Relaxed structures from a DFT study of Cu on Mo's site at the 1/2⟨111⟩ edge dislocation in Mo (Im-3m)

They can include metastable forms and reference structures, such as a clean host or a free molecule. Learned potentials proposed many of the starting structures, and made any amorphous part.

The defect in the dipole's cell (CuMo608), relaxed in PBEsol with the first 427 atoms held:
609
Lattice="39.4671 0 0 0.48 30.9928 -2.5555 0 0 7.6665" pbc="T T T"
Mo 0.737 15.525 -1.279
Mo 3.352 15.666 -1.283
Mo 16.553 15.688 -1.271
Mo 5.978 15.79 -1.285
Mo 13.926 15.808 -1.269
Mo 8.623 15.868 -1.281
Mo 11.278 15.875 -1.274
Mo 29.684 19.533 -1.282
Mo 27.104 19.623 -1.289
Mo 32.266 19.604 -1.273
Mo 24.531 19.795 -1.278
Mo 34.839 19.768 -1.281
Mo 37.435 19.928 -1.289
Mo 21.933 19.953 -1.27
Mo 0.596 20.058 -1.292
Mo 19.305 20.083 -1.265
Mo 3.249 20.169 -1.292
Mo 16.651 20.191 -1.264
Mo 5.921 20.255 -1.288
Mo 8.605 20.305 -1.281
Mo 11.294 20.31 -1.274
Mo 13.979 20.27 -1.267
Mo 27.971 24.166 -1.327
Mo 25.057 24.304 -1.307
Mo 22.265 24.427 -1.293
Mo 37.087 24.398 -1.264
Mo 19.516 24.539 -1.283
Mo 39.84 24.508 -1.276
Mo 3.116 24.606 -1.279
Mo 16.776 24.633 -1.279
Mo 5.853 24.684 -1.278
Mo 8.585 24.732 -1.278
Mo 11.314 24.739 -1.277
Mo 14.043 24.704 -1.277
Mo 28.253 28.445 -1.284
Mo 31.094 28.434 -1.273
Mo 33.944 28.545 -1.273
Mo 25.401 28.574 -1.285
Mo 22.545 28.731 -1.287
Mo 36.798 28.696 -1.271
Mo 39.632 28.833 -1.274
Mo 19.711 28.874 -1.284
Mo 2.982 28.958 -1.275
Mo 16.897 29.002 -1.282
Mo 5.782 29.067 -1.276
Mo 8.563 29.141 -1.276
Mo 14.105 29.103 -1.283
Mo 11.332 29.156 -1.281
Mo 31.349 24.154 -1.236
Mo 34.287 24.279 -1.249
Mo 7.921 9.15 -0.061
Mo 0.536 0.027 -0.001
Mo 17.433 0.123 -0.001
Mo 3.369 0.162 -0.002
Mo 6.193 0.287 -0.003
Mo 14.602 0.259 -0.001
Mo 8.998 0.365 -0.001
Mo 11.792 0.355 -0.001
Mo 37.024 4.211 -0.005
Mo 0.342 4.321 -0.009
Mo 3.151 4.448 -0.015
Mo 6.005 4.602 -0.018
Mo 14.806 4.567 0.015
Mo 11.882 4.737 0
Mo 8.942 4.756 -0.001
Mo 36.887 8.604 0.007
Mo 39.581 8.703 0.005
Mo 2.783 8.817 0
Mo 5.402 8.957 -0.021
Mo 10.372 9.237 0.008
Mo 36.768 13.08 0.011
Mo 39.395 13.207 0.009
Mo 2.541 13.349 0.006
Mo 5.145 13.5 0.004
Mo 7.76 13.626 0.002
Mo 13.021 13.609 -0.001
Mo 10.391 13.67 0
Mo 34.056 17.456 -0.006
Mo 36.662 17.604 -0.008
Mo 39.271 17.75 -0.011
Mo 2.426 17.883 -0.013
Mo 18.353 17.864 0.012
Mo 5.066 17.995 -0.012
Mo 15.719 17.981 0.014
Mo 7.724 18.072 -0.007
Mo 10.396 18.096 0.002
Mo 13.065 18.064 0.01
Mo 28.889 21.777 -0.039
Mo 31.322 21.8 0.047
Mo 26.404 21.953 -0.046
Mo 33.816 21.99 0.031
Mo 23.836 22.123 -0.01
Mo 36.407 22.143 0.001
Mo 21.19 22.253 0.002
Mo 39.064 22.264 -0.007
Mo 2.286 22.367 -0.008
Mo 15.813 22.448 0.007
Mo 18.508 22.36 0.006
Mo 4.986 22.452 -0.007
Mo 7.693 22.509 -0.004
Mo 10.401 22.529 0.001
Mo 13.109 22.507 0.004
Mo 30.154 26.221 -0.002
Mo 27.205 26.314 -0.014
Mo 33.105 26.345 0.016
Mo 24.314 26.489 -0.017
Mo 35.979 26.508 0.014
Mo 21.483 26.634 -0.013
Mo 38.8 26.642 0.008
Mo 2.124 26.756 0.004
Mo 18.688 26.756 -0.007
Mo 4.898 26.854 0.002
Mo 7.657 26.924 0.001
Mo 10.407 26.95 0
Mo 13.156 26.926 -0.003
Mo 15.914 26.857 -0.004
Mo 32.944 30.681 0
Mo 35.763 30.797 -0.001
Mo 38.594 30.931 -0.001
Mo 12.836 9.119 0.058
Mo 4.847 6.682 1.25
Mo 7.726 6.818 1.226
Mo 26.007 24.257 1.242
Mo 36.157 2.006 1.274
Mo 38.969 2.127 1.272
Mo 2.33 2.26 1.269
Mo 5.179 2.408 1.269
Mo 8.033 2.543 1.271
Mo 13.721 2.477 1.281
Mo 10.875 2.571 1.279
Mo 36.044 6.367 1.277
Mo 38.785 6.46 1.275
Mo 2.066 6.567 1.267
Mo 14.068 6.742 1.31
Mo 11.056 6.852 1.3
Mo 35.934 10.801 1.29
Mo 38.594 10.906 1.29
Mo 1.764 11.03 1.288
Mo 4.369 11.178 1.281
Mo 6.945 11.353 1.271
Mo 12.107 11.42 1.286
Mo 9.524 11.462 1.274
Mo 35.846 15.293 1.283
Mo 38.463 15.43 1.279
Mo 1.608 15.573 1.275
Mo 4.225 15.71 1.271
Mo 6.857 15.822 1.271
Mo 14.804 15.772 1.287
Mo 9.509 15.879 1.276
Mo 12.163 15.86 1.284
Mo 30.546 19.54 1.279
Mo 27.963 19.579 1.267
Mo 25.39 19.734 1.272
Mo 33.125 19.651 1.282
Mo 35.701 19.825 1.271
Mo 22.803 19.905 1.283
Mo 20.184 20.042 1.288
Mo 38.308 19.973 1.265
Mo 1.477 20.097 1.264
Mo 4.138 20.201 1.263
Mo 14.872 20.248 1.29
Mo 17.538 20.157 1.291
Mo 6.814 20.276 1.27
Mo 9.502 20.311 1.276
Mo 12.19 20.302 1.284
Mo 29.027 24.149 1.255
Mo 32.351 24.185 1.327
Mo 35.228 24.321 1.302
Mo 23.188 24.387 1.257
Mo 38.007 24.436 1.286
Mo 1.288 24.542 1.279
Mo 20.43 24.503 1.27
Mo 4.029 24.635 1.277
Mo 17.689 24.604 1.276
Mo 6.765 24.704 1.276
Mo 9.495 24.739 1.278
Mo 12.223 24.732 1.278
Mo 14.953 24.684 1.278
Mo 29.2 28.429 1.274
Mo 26.354 28.522 1.272
Mo 32.042 28.46 1.282
Mo 34.896 28.595 1.284
Mo 23.495 28.68 1.269
Mo 37.745 28.743 1.284
Mo 20.653 28.828 1.27
Mo 1.106 28.876 1.282
Mo 3.917 28.997 1.28
Mo 17.833 28.961 1.272
Mo 6.712 29.097 1.28
Mo 12.255 29.145 1.275
Mo 15.033 29.074 1.272
Mo 9.486 29.154 1.278
Mo 37.95 4.246 2.55
Mo 1.275 4.361 2.545
Mo 4.096 4.495 2.539
Mo 6.971 4.659 2.537
Mo 6.254 9.014 2.521
Mo 8.748 9.203 2.507
Mo 34.926 17.504 2.549
Mo 37.531 17.654 2.547
Mo 0.676 17.796 2.544
Mo 3.303 17.923 2.542
Mo 5.95 18.025 2.544
Mo 29.695 21.763 2.547
Mo 27.233 21.879 2.495
Mo 24.703 22.072 2.538
Mo 0.491 22.3 2.548
Mo 3.185 22.398 2.547
Mo 5.887 22.475 2.549
Mo 25.269 26.432 2.539
Mo 22.421 26.589 2.541
Mo 19.617 26.718 2.547
Mo 1.48 0.072 2.554
Mo 4.312 0.206 2.554
Mo 15.544 0.216 2.554
Mo 7.13 0.321 2.553
Mo 12.727 0.331 2.556
Mo 9.93 0.373 2.554
Mo 35.176 4.148 2.552
Mo 12.871 4.684 2.567
Mo 9.923 4.78 2.555
Mo 37.787 8.635 2.562
Mo 1.008 8.739 2.56
Mo 3.665 8.86 2.552
Mo 13.665 9.045 2.599
Mo 11.18 9.222 2.593
Mo 37.646 13.12 2.566
Mo 0.801 13.253 2.564
Mo 3.409 13.399 2.561
Mo 6.015 13.547 2.559
Mo 13.892 13.569 2.553
Mo 8.635 13.652 2.557
Mo 11.269 13.661 2.556
Mo 32.312 17.377 2.552
Mo 19.227 17.82 2.566
Mo 16.6 17.945 2.569
Mo 13.952 18.041 2.567
Mo 8.614 18.086 2.55
Mo 11.287 18.092 2.56
Mo 32.148 21.854 2.614
Mo 34.668 22.046 2.574
Mo 22.076 22.214 2.556
Mo 37.289 22.186 2.553
Mo 19.405 22.326 2.561
Mo 16.712 22.421 2.562
Mo 8.596 22.52 2.553
Mo 11.304 22.526 2.557
Mo 14.012 22.491 2.56
Mo 31.135 26.246 2.554
Mo 28.195 26.261 2.554
Mo 34.071 26.401 2.572
Mo 36.924 26.555 2.568
Mo 39.732 26.682 2.562
Mo 3.05 26.791 2.558
Mo 16.837 26.826 2.55
Mo 5.819 26.882 2.557
Mo 8.574 26.938 2.556
Mo 11.323 26.948 2.554
Mo 14.074 26.907 2.552
Mo 33.881 30.716 2.556
Mo 36.706 30.841 2.555
Mo 39.539 30.976 2.555
Mo 34.292 1.935 3.829
Mo 37.092 2.045 3.829
Mo 0.443 2.17 3.827
Mo 3.277 2.308 3.824
Mo 14.674 2.425 3.839
Mo 6.132 2.458 3.825
Mo 8.98 2.568 3.826
Mo 11.822 2.555 3.837
Mo 36.957 6.397 3.832
Mo 0.233 6.494 3.828
Mo 2.987 6.605 3.816
Mo 5.788 6.724 3.801
Mo 8.73 6.847 3.791
Mo 36.823 10.834 3.845
Mo 39.476 10.945 3.845
Mo 2.636 11.076 3.842
Mo 5.231 11.236 3.833
Mo 7.805 11.399 3.826
Mo 12.967 11.376 3.841
Mo 10.387 11.468 3.835
Mo 34.094 15.213 3.839
Mo 36.719 15.337 3.837
Mo 39.334 15.478 3.833
Mo 2.48 15.62 3.828
Mo 15.679 15.732 3.841
Mo 5.101 15.752 3.825
Mo 7.739 15.848 3.828
Mo 13.045 15.837 3.841
Mo 10.394 15.881 3.835
Mo 28.822 19.548 3.825
Mo 31.406 19.565 3.838
Mo 26.245 19.673 3.825
Mo 33.982 19.707 3.835
Mo 23.668 19.852 3.836
Mo 36.566 19.879 3.825
Mo 21.06 19.999 3.843
Mo 39.184 20.016 3.82
Mo 2.362 20.134 3.819
Mo 18.423 20.121 3.846
Mo 5.028 20.23 3.821
Mo 15.762 20.221 3.846
Mo 7.709 20.293 3.827
Mo 10.398 20.313 3.834
Mo 13.085 20.288 3.841
Mo 30.25 24.149 3.846
Mo 26.979 24.205 3.786
Mo 24.119 24.346 3.808
Mo 21.346 24.466 3.824
Mo 38.925 24.473 3.838
Mo 2.202 24.575 3.833
Mo 18.602 24.572 3.83
Mo 4.942 24.661 3.832
Mo 7.675 24.72 3.832
Mo 10.405 24.741 3.833
Mo 13.133 24.72 3.833
Mo 15.864 24.66 3.832
Mo 30.148 28.426 3.835
Mo 27.305 28.478 3.828
Mo 32.991 28.498 3.837
Mo 24.448 28.627 3.825
Mo 35.848 28.646 3.84
Mo 21.598 28.781 3.825
Mo 38.689 28.789 3.839
Mo 2.045 28.918 3.836
Mo 18.771 28.919 3.827
Mo 4.851 29.034 3.835
Mo 15.964 29.04 3.828
Mo 7.638 29.122 3.835
Mo 13.179 29.128 3.829
Mo 10.409 29.159 3.832
Mo 12.106 6.833 3.881
Mo 33.33 24.232 3.87
Mo 36.161 24.359 3.853
Mo 2.425 0.117 5.11
Mo 5.254 0.248 5.109
Mo 16.488 0.17 5.109
Mo 8.065 0.348 5.109
Mo 13.663 0.298 5.111
Mo 10.86 0.369 5.109
Mo 36.099 4.179 5.106
Mo 38.878 4.283 5.103
Mo 2.211 4.403 5.099
Mo 5.047 4.546 5.093
Mo 13.843 4.626 5.127
Mo 7.948 4.712 5.099
Mo 10.895 4.772 5.108
Mo 38.685 8.668 5.117
Mo 1.898 8.776 5.114
Mo 4.54 8.907 5.101
Mo 7.095 9.082 5.061
Mo 9.574 9.234 5.087
Mo 35.888 13.042 5.121
Mo 38.521 13.163 5.121
Mo 1.672 13.3 5.119
Mo 4.277 13.45 5.115
Mo 14.762 13.523 5.107
Mo 6.886 13.59 5.114
Mo 12.146 13.64 5.111
Mo 9.513 13.667 5.112
Mo 33.185 17.413 5.106
Mo 35.794 17.554 5.105
Mo 38.4 17.703 5.101
Mo 1.55 17.84 5.099
Mo 17.478 17.906 5.124
Mo 4.184 17.96 5.098
Mo 14.837 18.013 5.123
Mo 6.836 18.051 5.101
Mo 9.504 18.094 5.109
Mo 12.177 18.081 5.118
Mo 28.059 21.819 5.053
Mo 30.495 21.768 5.135
Mo 25.558 22.018 5.081
Mo 35.532 22.096 5.119
Mo 22.958 22.17 5.108
Mo 38.174 22.226 5.106
Mo 1.388 22.334 5.103
Mo 20.299 22.291 5.116
Mo 4.085 22.426 5.103
Mo 17.611 22.392 5.118
Mo 6.79 22.494 5.105
Mo 9.499 22.527 5.11
Mo 12.207 22.519 5.113
Mo 14.913 22.471 5.117
Mo 29.181 26.228 5.112
Mo 32.129 26.291 5.121
Mo 26.233 26.372 5.093
Mo 23.365 26.541 5.095
Mo 35.029 26.457 5.126
Mo 37.864 26.6 5.121
Mo 1.196 26.72 5.116
Mo 20.548 26.677 5.101
Mo 3.974 26.824 5.113
Mo 17.761 26.792 5.105
Mo 6.739 26.905 5.112
Mo 9.491 26.947 5.111
Mo 12.239 26.94 5.108
Mo 14.993 26.884 5.107
Mo 32.009 30.654 5.112
Mo 34.821 30.755 5.111
Mo 37.65 30.886 5.111
Mo 12.011 9.179 5.168
Mo 32.975 21.922 5.159
Mo 6.746 6.771 6.35
Mo 35.223 1.969 6.385
Mo 38.03 2.085 6.383
Mo 1.385 2.214 6.382
Mo 4.227 2.357 6.38
Mo 15.628 2.372 6.396
Mo 7.084 2.505 6.384
Mo 12.77 2.521 6.391
Mo 9.927 2.575 6.386
Mo 37.871 6.428 6.387
Mo 1.149 6.53 6.381
Mo 3.913 6.644 6.367
Mo 13.098 6.794 6.433
Mo 9.837 6.851 6.375
Mo 37.71 10.868 6.401
Mo 0.888 10.987 6.401
Mo 3.505 11.125 6.396
Mo 6.089 11.297 6.385
Mo 13.826 11.325 6.396
Mo 8.665 11.438 6.381
Mo 11.248 11.452 6.396
Mo 34.971 15.251 6.394
Mo 37.592 15.383 6.391
Mo 19.166 15.547 -1.275
Mo 23.39 8.579 -0.056
Mo 26.001 4.098 0.005
Mo 28.739 4.064 -0.003
Mo 31.497 4.064 -0.001
Mo 34.253 4.121 -0.004
Mo 23.239 4.176 0.006
Mo 20.464 4.286 0.006
Mo 17.658 4.411 0.012
Mo 26.066 8.507 0.01
Mo 28.757 8.474 0.01
Mo 31.471 8.481 0.001
Mo 34.183 8.527 0.007
Mo 20.675 8.673 -0.007
Mo 18.001 8.785 -0.007
Mo 15.368 8.926 0.016
Mo 28.774 12.896 -0.011
Mo 31.455 12.914 0.004
Mo 26.12 12.952 -0.013
Mo 34.12 12.976 0.009
Mo 23.472 13.054 -0.015
Mo 20.848 13.174 -0.013
Mo 18.235 13.318 -0.009
Mo 15.632 13.473 -0.004
Mo 28.802 17.337 -0.002
Mo 31.436 17.349 -0.004
Mo 26.178 17.43 -0.001
Mo 23.574 17.574 0.003
Mo 20.969 17.728 0.008
Mo 30.145 30.627 -0.001
Mo 27.348 30.67 -0.003
Mo 24.532 30.783 0
Mo 21.698 30.926 -0.001
Mo 30.586 1.849 1.275
Mo 25.04 1.931 1.281
Mo 27.82 1.855 1.278
Mo 33.362 1.905 1.274
Mo 22.242 2.038 1.283
Mo 19.425 2.173 1.285
Mo 16.58 2.319 1.284
Mo 25.121 6.319 1.278
Mo 27.848 6.272 1.276
Mo 30.574 6.264 1.277
Mo 33.306 6.299 1.278
Mo 22.389 6.401 1.279
Mo 19.649 6.498 1.282
Mo 16.889 6.613 1.294
Mo 27.878 10.695 1.269
Mo 30.566 10.687 1.277
Mo 33.255 10.724 1.285
Mo 22.536 10.84 1.262
Mo 25.199 10.752 1.262
Mo 19.892 10.954 1.263
Mo 17.271 11.092 1.268
Mo 14.682 11.264 1.28
Mo 27.91 15.14 1.268
Mo 30.562 15.12 1.276
Mo 25.268 15.222 1.267
Mo 33.214 15.18 1.283
Mo 22.646 15.357 1.271
Mo 20.036 15.497 1.277
Mo 17.425 15.642 1.284
Mo 21.576 8.639 2.534
Mo 24.256 8.555 2.532
Mo 18.889 8.746 2.55
Mo 27.006 12.935 2.541
Mo 24.351 13.014 2.538
Mo 21.727 13.124 2.544
Mo 19.104 13.27 2.544
Mo 18.379 0.076 2.554
Mo 24.16 4.149 2.557
Mo 26.917 4.075 2.556
Mo 29.662 4.055 2.555
Mo 32.414 4.079 2.553
Mo 21.401 4.255 2.565
Mo 18.594 4.365 2.564
Mo 15.765 4.511 2.57
Mo 26.934 8.494 2.597
Mo 29.665 8.472 2.552
Mo 32.375 8.492 2.561
Mo 35.088 8.55 2.56
Mo 16.238 8.875 2.56
Mo 29.672 12.9 2.553
Mo 32.345 12.928 2.562
Mo 35.005 13.007 2.566
Mo 16.5 13.421 2.551
Mo 29.682 17.331 2.553
Mo 27.051 17.388 2.553
Mo 24.442 17.525 2.558
Mo 21.839 17.677 2.561
Mo 28.282 30.646 2.554
Mo 31.074 30.638 2.555
Mo 25.473 30.741 2.554
Mo 22.643 30.877 2.555
Mo 28.739 1.848 3.833
Mo 25.968 1.902 3.837
Mo 31.51 1.861 3.829
Mo 23.178 2 3.838
Mo 20.365 2.127 3.839
Mo 17.532 2.269 3.84
Mo 26.037 6.283 3.824
Mo 28.755 6.265 3.832
Mo 31.482 6.272 3.834
Mo 34.219 6.318 3.833
Mo 20.562 6.461 3.832
Mo 17.814 6.575 3.845
Mo 26.095 10.742 3.809
Mo 28.773 10.687 3.828
Mo 31.461 10.694 3.837
Mo 34.151 10.747 3.842
Mo 23.444 10.777 3.832
Mo 20.771 10.918 3.815
Mo 18.141 11.042 3.823
Mo 15.54 11.204 3.83
Mo 28.791 15.121 3.826
Mo 31.448 15.133 3.833
Mo 26.145 15.187 3.822
Mo 23.518 15.308 3.824
Mo 20.905 15.45 3.831
Mo 18.296 15.594 3.837
Mo 23.332 6.404 3.854
Mo 15.018 6.694 3.859
Mo 19.327 0.029 5.109
Mo 25.082 4.119 5.114
Mo 27.834 4.063 5.115
Mo 30.578 4.057 5.11
Mo 33.334 4.098 5.108
Mo 22.316 4.212 5.113
Mo 19.532 4.325 5.118
Mo 16.712 4.459 5.125
Cu 25.166 8.527 5.105
Mo 27.885 8.48 5.116
Mo 30.572 8.473 5.114
Mo 33.284 8.508 5.115
Mo 22.445 8.61 5.092
Mo 35.985 8.576 5.118
Mo 19.777 8.708 5.1
Mo 17.113 8.829 5.111
Mo 14.515 8.981 5.137
Mo 27.892 12.916 5.104
Mo 30.563 12.903 5.112
Mo 33.234 12.949 5.119
Mo 25.234 12.984 5.095
Mo 22.594 13.094 5.093
Mo 19.975 13.222 5.099
Mo 17.366 13.369 5.104
Mo 30.557 17.332 5.108
Mo 27.925 17.358 5.109
Mo 25.309 17.473 5.112
Mo 22.706 17.626 5.116
Mo 20.1 17.772 5.12
Mo 29.213 30.633 5.111
Mo 26.41 30.701 5.108
Mo 23.587 30.83 5.111
Mo 20.75 30.971 5.11
Mo 29.665 1.843 6.387
Mo 26.895 1.874 6.391
Mo 32.434 1.881 6.385
Mo 24.112 1.966 6.392
Mo 21.307 2.084 6.394
Mo 18.479 2.219 6.396
Mo 24.206 6.328 6.401
Mo 26.913 6.313 6.37
Mo 29.666 6.259 6.391
Mo 32.395 6.283 6.388
Mo 35.132 6.34 6.389
Mo 21.477 6.432 6.389
Mo 18.735 6.536 6.394
Mo 15.957 6.653 6.411
Mo 26.956 10.674 6.358
Mo 29.669 10.688 6.389
Mo 32.359 10.706 6.393
Mo 24.304 10.791 6.38
Mo 35.044 10.773 6.4
Mo 21.653 10.875 6.372
Mo 19.017 10.997 6.374
Mo 16.404 11.146 6.383
Mo 29.678 15.117 6.384
Mo 27.026 15.16 6.379
Mo 32.331 15.152 6.392
Mo 24.393 15.262 6.378
Mo 21.777 15.4 6.384

The defect in the perfect supercell (CuMo215), relaxed in PBEsol with the first 40 atoms held:
216
Lattice="21.6841 0 0 10.8421 19.9182 3.8332 0 0 7.6665" pbc="T T T"
Mo 13.553 0 0
Mo 14.456 0 2.556
Mo 14.456 8.853 2.556
Mo 9.035 13.279 2.556
Mo 11.746 13.279 2.556
Mo 14.456 13.279 2.556
Mo 17.167 13.279 2.556
Mo 13.553 2.213 3.833
Mo 13.553 6.639 3.833
Mo 13.553 11.066 3.833
Mo 21.684 15.492 3.833
Mo 24.395 15.492 3.833
Mo 27.105 15.492 3.833
Mo 12.649 0 5.111
Mo 12.649 8.853 5.111
Mo 9.939 13.279 5.111
Mo 12.649 13.279 5.111
Mo 15.36 13.279 5.111
Mo 18.07 13.279 5.111
Mo 23.491 17.705 5.111
Mo 26.202 17.705 5.111
Mo 11.746 11.066 6.389
Mo 14.456 11.066 6.389
Mo 19.877 15.492 6.389
Mo 22.588 15.492 6.389
Mo 25.298 15.492 6.389
Mo 28.009 15.492 6.389
Mo 13.553 8.853 7.667
Mo 10.842 13.279 7.667
Mo 13.553 13.279 7.667
Mo 16.263 13.279 7.667
Mo 24.395 17.705 7.667
Mo 12.649 11.066 8.944
Mo 15.36 11.066 8.944
Mo 20.781 15.492 8.944
Mo 23.491 15.492 8.944
Mo 26.202 15.492 8.944
Mo 28.912 15.492 8.944
Mo 22.588 17.705 10.222
Mo 25.298 17.705 10.222
Mo 2.711 0.003 0.002
Mo 5.42 0.002 0.005
Mo 8.128 0.003 0
Mo 10.841 0.001 0.001
Mo 16.265 0.001 0
Mo 18.978 0.003 0
Mo 1.802 2.195 1.292
Mo 7.224 2.21 1.284
Mo 9.935 2.216 1.278
Mo 12.65 2.213 1.279
Mo 15.359 2.213 1.278
Mo 18.076 2.216 1.276
Mo 20.785 2.217 1.277
Mo 4.486 2.25 1.262
Mo 7.226 6.64 1.283
Mo 9.935 6.637 1.278
Mo 12.65 6.64 1.279
Mo 15.36 6.64 1.277
Mo 20.785 6.636 1.276
Mo 23.487 6.652 1.287
Mo 22.617 4.425 2.507
Mo 0.904 0.001 2.558
Mo 3.618 0.005 2.561
Mo 6.313 0.012 2.555
Mo 9.033 0 2.559
Mo 11.744 0.001 2.554
Mo 17.168 0.001 2.555
Mo 19.882 0.005 2.556
Mo 3.617 4.426 2.576
Mo 6.312 4.428 2.568
Mo 9.029 4.426 2.557
Mo 11.745 4.426 2.558
Mo 14.456 4.426 2.556
Mo 17.171 4.426 2.551
Mo 19.883 4.428 2.557
Mo 6.314 8.841 2.553
Mo 19.882 8.85 2.553
Mo 25.298 8.848 2.558
Mo 9.033 8.852 2.558
Mo 11.744 8.851 2.555
Mo 17.169 8.852 2.556
Mo 22.588 8.852 2.556
Mo 22.587 13.277 2.557
Mo 28.008 13.277 2.556
Mo 2.71 2.215 3.836
Mo 5.418 2.216 3.836
Mo 8.127 2.216 3.835
Mo 10.841 2.214 3.835
Mo 16.265 2.214 3.833
Mo 18.978 2.216 3.833
Mo 21.687 2.217 3.837
Mo 5.419 6.636 3.832
Mo 8.127 6.637 3.835
Mo 10.84 6.638 3.834
Mo 16.265 6.639 3.832
Mo 18.978 6.637 3.833
Mo 21.687 6.638 3.832
Mo 24.395 6.638 3.833
Mo 8.13 11.064 3.832
Mo 10.842 11.065 3.833
Mo 16.263 11.065 3.833
Mo 18.976 11.065 3.834
Mo 21.683 11.067 3.836
Mo 24.395 11.061 3.833
Mo 27.105 11.066 3.831
Mo 10.843 15.493 3.834
Mo 13.554 15.493 3.834
Mo 16.263 15.493 3.834
Mo 18.973 15.493 3.834
Mo 29.817 15.493 3.833
Mo 1.807 0.005 5.11
Mo 4.518 0 5.111
Mo 7.223 0.003 5.114
Mo 9.937 0.001 5.111
Mo 15.361 0.001 5.112
Mo 18.072 0.001 5.109
Mo 20.792 0.012 5.115
Mo 7.222 4.425 5.111
Mo 9.934 4.426 5.116
Mo 12.649 4.426 5.111
Mo 15.361 4.427 5.109
Mo 18.076 4.428 5.111
Mo 20.794 4.425 5.1
Mo 23.488 4.427 5.093
Mo 7.223 8.848 5.112
Mo 20.792 8.841 5.113
Mo 23.488 8.849 5.107
Mo 9.937 8.852 5.112
Mo 15.362 8.851 5.112
Mo 18.072 8.853 5.108
Mo 26.202 8.852 5.11
Mo 7.228 13.279 5.111
Mo 20.782 13.277 5.111
Mo 23.493 13.28 5.111
Mo 26.202 13.278 5.11
Mo 9.941 17.707 5.114
Mo 12.651 17.711 5.113
Mo 15.36 17.707 5.11
Mo 18.071 17.707 5.11
Mo 20.779 17.706 5.111
Mo 28.913 17.706 5.113
Mo 4.488 4.428 5.162
Mo 3.618 2.201 6.38
Mo 6.321 2.217 6.391
Mo 9.03 2.215 6.392
Mo 11.746 2.213 6.389
Mo 14.456 2.213 6.388
Mo 17.17 2.216 6.39
Mo 19.88 2.213 6.385
Mo 22.618 2.249 6.411
Mo 6.321 6.636 6.391
Mo 9.029 6.637 6.392
Mo 11.747 6.64 6.389
Mo 14.456 6.64 6.388
Mo 17.171 6.637 6.389
Mo 19.881 6.643 6.383
Mo 22.619 6.603 6.406
Mo 25.303 6.658 6.377
Mo 6.322 11.063 6.387
Mo 9.034 11.065 6.387
Mo 17.169 11.066 6.389
Mo 19.877 11.064 6.39
Mo 22.588 11.064 6.391
Mo 25.297 11.06 6.388
Mo 9.035 15.492 6.389
Mo 11.746 15.493 6.39
Mo 14.454 15.491 6.389
Mo 17.166 15.495 6.389
Mo 0.001 0.002 7.664
Cu 2.712 4.423 7.667
Mo 5.441 4.426 7.676
Mo 8.13 4.426 7.672
Mo 10.844 4.427 7.668
Mo 13.553 4.426 7.667
Mo 16.262 4.426 7.665
Mo 18.976 4.428 7.662
Mo 21.665 4.428 7.658
Mo 8.127 8.85 7.667
Mo 18.978 8.85 7.667
Mo 24.394 8.85 7.666
Mo 5.421 8.851 7.671
Mo 10.841 8.851 7.667
Mo 16.265 8.852 7.666
Mo 21.686 8.851 7.662
Mo 8.131 13.277 7.667
Mo 18.975 13.278 7.666
Mo 21.685 13.278 7.666
Mo 24.394 13.278 7.667
Mo 27.104 13.277 7.666
Mo 10.843 17.706 7.669
Mo 13.553 17.71 7.668
Mo 16.264 17.704 7.665
Mo 18.972 17.706 7.666
Mo 21.684 17.706 7.666
Mo 27.106 17.706 7.667
Mo 29.818 17.707 7.669
Mo 4.487 6.604 8.925
Mo 18.076 6.638 8.942
Mo 7.228 11.065 8.944
Mo 9.938 11.064 8.944
Mo 18.071 11.065 8.946
Mo 20.783 11.064 8.946
Mo 23.492 11.061 8.944
Mo 26.201 11.064 8.943
Mo 9.94 15.494 8.944
Mo 12.651 15.492 8.946
Mo 15.361 15.494 8.944
Mo 18.07 15.491 8.945
Mo 19.877 13.28 10.221
Mo 25.297 13.279 10.22
Mo 11.747 17.707 10.224
Mo 14.456 17.71 10.223
Mo 17.165 17.707 10.221
Mo 19.877 17.706 10.221
Mo 28.01 17.707 10.222
Mo 30.72 17.706 10.223
